Relaxed structures: Ni5Al3 with Cu on 5 of 15 Ni sites and Sb on 1 of 9 Al sites

The cell and atoms relaxed within their starting symmetry. The learned potential PET-MAD chose the sites of any additives.

The crystal (Al8Cu5Ni10Sb), relaxed in r2SCAN:
{"group": "Cm", "cell": {"a": 10.901, "b": 6.439, "c": 8.599, "beta": 107.59}, "sites": [["Al", "2a", 0.0038, 0.5, 0.9984], ["Al", "2a", 0.08, 0.5, 0.3511], ["Al", "2a", 0.0955, 0, 0.3201], ["Al", "2a", 0.1685, 0, 0.6645], ["Al", "2a", 0.2375, 0, 0.0139], ["Al", "2a", 0.2541, 0.5, 0.9813], ["Al", "2a", 0.3309, 0.5, 0.3315], ["Al", "2a", 0.4246, 0, 0.6493], ["Cu", "2a", 0.0026, 0, 0.0101], ["Cu", "2a", 0.1591, 0.5, 0.6623], ["Cu", "2a", 0.3353, 0, 0.3318], ["Cu", "4b", 0.4167, 0.2487, 0.1668], ["Ni", "4b", 0.0008, 0.2207, 0.4959], ["Ni", "4b", 0.0858, 0.2536, 0.8366], ["Ni", "4b", 0.1673, 0.2795, 0.1672], ["Ni", "4b", 0.2481, 0.2433, 0.4957], ["Ni", "4b", 0.3321, 0.2106, 0.8375], ["Sb", "2a", 0.4067, 0.5, 0.6864]]}
